Relaxed structures: P-3m1 CaZn2As2(10-11) on P-4m2 AlInP2(001) [zincblende (100)]

3 cells of CaZn2As2(10-11) on 6 of AlInP2(001), with [2-1-1-3] along [010]; the film is strained by +3.2% and −4.2% in the plane and +0.7% along its normal. The learned potential PET-MAD placed the film on the substrate, for up to three pairs of terminations. DFT then relaxed up to 6 Å on each side of the interface, with the rest of the substrate held and the rest of the film rigid, and the same atoms of each slab alone.

The interface (24 Al, 42 As, 21 Ca, 24 In, 48 P and 42 Zn atoms), relaxed in r2SCAN+rVV10:
201
Lattice="0 7.9992 0 -11.9988 -3.9996 0 0 0 56" pbc="T T F"
In -8.003 0.006 6.503
In -0.004 0.006 6.503
In -4.003 4.006 6.503
P -8.001 -2.346 6.804
P -4.001 1.654 6.804
P -8.001 2.36 6.805
P -0.002 2.36 6.805
P -0.002 5.654 6.804
P -4.002 6.36 6.805
Al -10 -1.999 8.165
Al -6.002 -2 8.163
Al -10.002 1.999 8.163
Al -6.001 2.001 8.165
Al -2.003 1.999 8.163
Al -2.001 6 8.165
P -9.98 -0.001 9.485
P -6.015 0.001 9.483
P -1.981 -0.001 9.485
P -10.015 4.001 9.483
P -5.98 3.999 9.485
P -2.015 4.001 9.483
In -7.999 0 11.028
In -4 0 11.028
In 0 0 11.028
In -7.999 4 11.028
In -4 4 11.028
In 0 4 11.028
P -7.999 -2 12.578
P -7.999 2 12.578
P -4 2 12.578
P 0 2 12.578
P -4 5.999 12.578
P 0 5.999 12.578
Al -9.999 -2 13.872
Al -5.999 -2 13.872
Al -9.999 2 13.872
Al -5.999 2 13.872
Al -2 2 13.872
Al -2 5.999 13.872
P -9.999 0 15.166
P -5.999 0 15.166
P -2 0 15.166
P -9.999 4 15.166
P -5.999 4 15.166
P -2 4 15.166
In -7.999 0 16.716
In -4 0 16.716
In 0 0 16.716
In -7.999 4 16.716
In -4 4 16.716
In 0 4 16.716
P -7.999 -2 18.266
P -7.999 2 18.266
P -4 2 18.266
P 0 2 18.266
P -4 5.999 18.266
P 0 5.999 18.266
Al -9.999 -2 19.56
Al -5.999 -2 19.56
Al -9.999 2 19.56
Al -5.999 2 19.56
Al -2 2 19.56
Al -2 5.999 19.56
P -9.999 0 20.854
P -5.999 0 20.854
P -2 0 20.854
P -9.999 4 20.854
P -5.999 4 20.854
P -2 4 20.854
In -11.995 0.048 22.384
In -7.998 0.027 22.435
In -4.008 -0.042 22.4
In -0.003 0 22.414
In -4.005 3.927 22.395
In -7.988 4.04 22.39
P -11.898 -1.95 23.903
P -4.072 5.933 23.911
P -7.933 -1.996 23.97
P -3.995 1.938 23.958
P -8.024 2.071 23.953
P -0.077 6.001 23.996
Al -1.893 1.99 25.142
Al -2.156 5.878 25.245
Al -9.912 -1.955 25.256
Al -6.032 2.022 25.276
Al -10.047 2.182 25.252
Al -5.967 5.959 25.344
P -1.861 -0.069 26.443
P -9.693 0.156 26.484
P -6.195 -0.002 26.614
P -2.342 3.813 26.593
P -10.363 4.167 26.644
P -5.784 3.936 26.716
In -0.013 4.088 27.277
In -3.979 0.932 27.407
In -8.115 3.765 27.524
Zn -1.641 7.052 28.584
Zn -9.073 0.444 28.81
Zn -5.441 -0.874 28.875
As -3.484 5.697 29.482
As -7.609 -1.399 29.639
Ca -10.18 -2.55 29.694
As -11.379 0.195 29.792
Ca -2.062 3.054 29.797
Ca -5.898 4.13 29.831
As -8.569 2.691 29.937
As -4.559 1.46 30.004
As -0.657 0.357 30.274
Zn -6.951 0.906 30.712
Zn -11.101 2.471 30.76
Zn -2.968 -0.247 30.963
Zn -3.579 5.265 32.015
Zn -7.611 -1.601 32.09
Zn -11.609 -0.254 32.209
As -9.941 -2.044 32.799
As -1.979 3.378 32.773
As -5.899 4.655 32.773
Ca -8.491 3.314 32.992
Ca -0.519 0.674 33.11
Ca -4.505 2.015 33.056
As -7.08 0.649 33.226
As -11.075 2.001 33.271
As -3.106 -0.63 33.387
Zn -5.45 -1.127 34.011
Zn -9.45 0.206 34.011
Zn -1.45 5.539 34.011
Zn -10.038 -2.365 35.263
Zn -2.039 2.968 35.263
Zn -6.039 4.301 35.263
As -0.377 1.16 35.981
As -4.377 2.493 35.981
As -8.377 3.826 35.981
Ca -2.953 -0.179 36.24
Ca -6.953 1.154 36.24
Ca -10.952 2.487 36.24
As -5.528 -1.519 36.5
As -9.528 -0.186 36.5
As -1.529 5.147 36.5
Zn -7.868 -1.994 37.217
Zn -11.867 -0.661 37.217
Zn -3.868 4.672 37.217
Zn -0.457 0.768 38.468
Zn -4.457 2.102 38.468
Zn -8.457 3.435 38.468
As -2.795 0.294 39.186
As -6.795 1.627 39.186
As -10.794 2.96 39.186
Ca -5.371 -1.046 39.445
Ca -9.371 0.288 39.445
Ca -1.371 5.621 39.445
As -7.946 -2.385 39.705
As -11.946 -1.052 39.705
As -3.947 4.281 39.705
Zn -10.286 -2.86 40.423
Zn -2.287 2.473 40.423
Zn -6.286 3.806 40.423
Zn -2.875 -0.098 41.674
Zn -6.875 1.235 41.674
Zn -10.875 2.568 41.674
As -5.213 -0.573 42.392
As -9.213 0.76 42.392
As -1.214 6.093 42.392
Ca -7.789 -1.912 42.651
Ca -11.789 -0.579 42.651
Ca -3.789 4.754 42.651
As -10.364 -3.252 42.911
As -2.365 2.081 42.911
As -6.364 3.414 42.911
Zn -0.705 0.273 43.628
Zn -4.704 1.606 43.628
Zn -8.704 2.939 43.628
Zn -5.293 -0.964 44.88
Zn -9.293 0.369 44.88
Zn -1.294 5.702 44.88
As -7.65 -1.42 45.551
As -11.65 -0.087 45.551
As -3.651 5.246 45.551
Ca -10.245 -2.755 45.853
Ca -2.245 2.578 45.853
Ca -6.245 3.911 45.853
As -0.831 -0.107 46.117
As -4.83 1.226 46.117
As -8.83 2.559 46.117
Zn -3.174 -0.586 46.862
Zn -7.173 0.748 46.862
Zn -11.173 2.081 46.862
Zn -7.818 -1.879 47.976
Zn -11.818 -0.546 47.976
Zn -3.819 4.787 47.976
As -10.124 -2.305 48.849
As -2.125 3.028 48.849
As -6.125 4.361 48.849
Ca -0.687 0.407 49.024
Ca -4.686 1.74 49.024
Ca -8.686 3.074 49.024
As -3.25 -0.914 49.377
As -7.25 0.419 49.377
As -11.249 1.752 49.377
Zn -5.612 -1.41 49.518
Zn -9.611 -0.077 49.518
Zn -1.612 5.256 49.518

The strained slab of P-3m1 CaZn2As2(10-11) alone (42 As, 21 Ca and 42 Zn atoms), relaxed in r2SCAN+rVV10:
105
Lattice="0 7.9992 0 -11.9988 -3.9996 0 0 0 33.6" pbc="T T F"
Zn -5.138 -0.675 6.743
Zn -9.137 0.658 6.743
Zn -1.138 5.991 6.743
As -7.499 -1.179 6.862
As -11.499 0.154 6.862
As -3.5 5.487 6.862
Ca -10.059 -2.471 7.24
Ca -2.059 2.862 7.24
Ca -6.059 4.195 7.24
As -0.617 0.231 7.37
As -4.616 1.564 7.37
As -8.616 2.897 7.37
Zn -2.928 -0.179 8.243
Zn -6.927 1.154 8.243
Zn -10.927 2.487 8.243
Zn -7.561 -1.505 9.375
Zn -11.561 -0.172 9.375
Zn -3.561 5.161 9.375
As -9.908 -1.98 10.132
As -1.909 3.353 10.132
As -5.909 4.686 10.132
Ca -0.493 0.676 10.389
Ca -4.493 2.009 10.389
Ca -8.492 3.342 10.389
As -3.083 -0.666 10.671
As -7.082 0.667 10.671
As -11.082 2 10.671
Zn -5.439 -1.119 11.365
Zn -9.438 0.214 11.365
Zn -1.439 5.547 11.365
Zn -10.027 -2.357 12.616
Zn -2.028 2.976 12.616
Zn -6.027 4.309 12.616
As -0.366 1.168 13.334
As -4.365 2.501 13.334
As -8.365 3.834 13.334
Ca -2.942 -0.171 13.593
Ca -6.941 1.162 13.593
Ca -10.941 2.495 13.593
As -5.517 -1.511 13.853
As -9.517 -0.178 13.853
As -1.517 5.155 13.853
Zn -7.856 -1.986 14.57
Zn -11.856 -0.653 14.57
Zn -3.857 4.68 14.57
Zn -0.446 0.776 15.822
Zn -4.446 2.11 15.822
Zn -8.445 3.443 15.822
As -2.784 0.302 16.54
As -6.783 1.635 16.54
As -10.783 2.968 16.54
Ca -5.36 -1.037 16.799
Ca -9.359 0.296 16.799
Ca -1.36 5.629 16.799
As -7.935 -2.377 17.058
As -11.934 -1.044 17.058
As -3.935 4.289 17.058
Zn -10.274 -2.852 17.776
Zn -2.275 2.481 17.776
Zn -6.275 3.814 17.776
Zn -2.864 -0.09 19.027
Zn -6.864 1.243 19.027
Zn -10.863 2.577 19.027
As -5.202 -0.565 19.745
As -9.201 0.768 19.745
As -1.202 6.101 19.745
Ca -7.777 -1.904 20.004
Ca -11.777 -0.571 20.004
Ca -3.778 4.762 20.004
As -10.353 -3.244 20.264
As -2.353 2.089 20.264
As -6.353 3.423 20.264
Zn -0.693 0.281 20.981
Zn -4.693 1.614 20.981
Zn -8.693 2.947 20.981
Zn -5.282 -0.956 22.233
Zn -9.281 0.377 22.233
Zn -1.282 5.71 22.233
As -7.639 -1.412 22.904
As -11.639 -0.078 22.904
As -3.639 5.254 22.904
Ca -10.233 -2.747 23.206
Ca -2.234 2.586 23.206
Ca -6.234 3.919 23.206
As -0.819 -0.099 23.47
As -4.819 1.234 23.47
As -8.819 2.567 23.47
Zn -3.162 -0.578 24.215
Zn -7.162 0.756 24.215
Zn -11.162 2.089 24.215
Zn -7.807 -1.871 25.329
Zn -11.807 -0.538 25.329
Zn -3.807 4.795 25.329
As -10.113 -2.297 26.203
As -2.114 3.036 26.203
As -6.113 4.369 26.203
Ca -0.675 0.415 26.377
Ca -4.675 1.748 26.377
Ca -8.675 3.082 26.377
As -3.239 -0.906 26.73
As -7.238 0.427 26.73
As -11.238 1.76 26.73
Zn -5.6 -1.402 26.871
Zn -9.6 -0.068 26.871
Zn -1.601 5.264 26.871
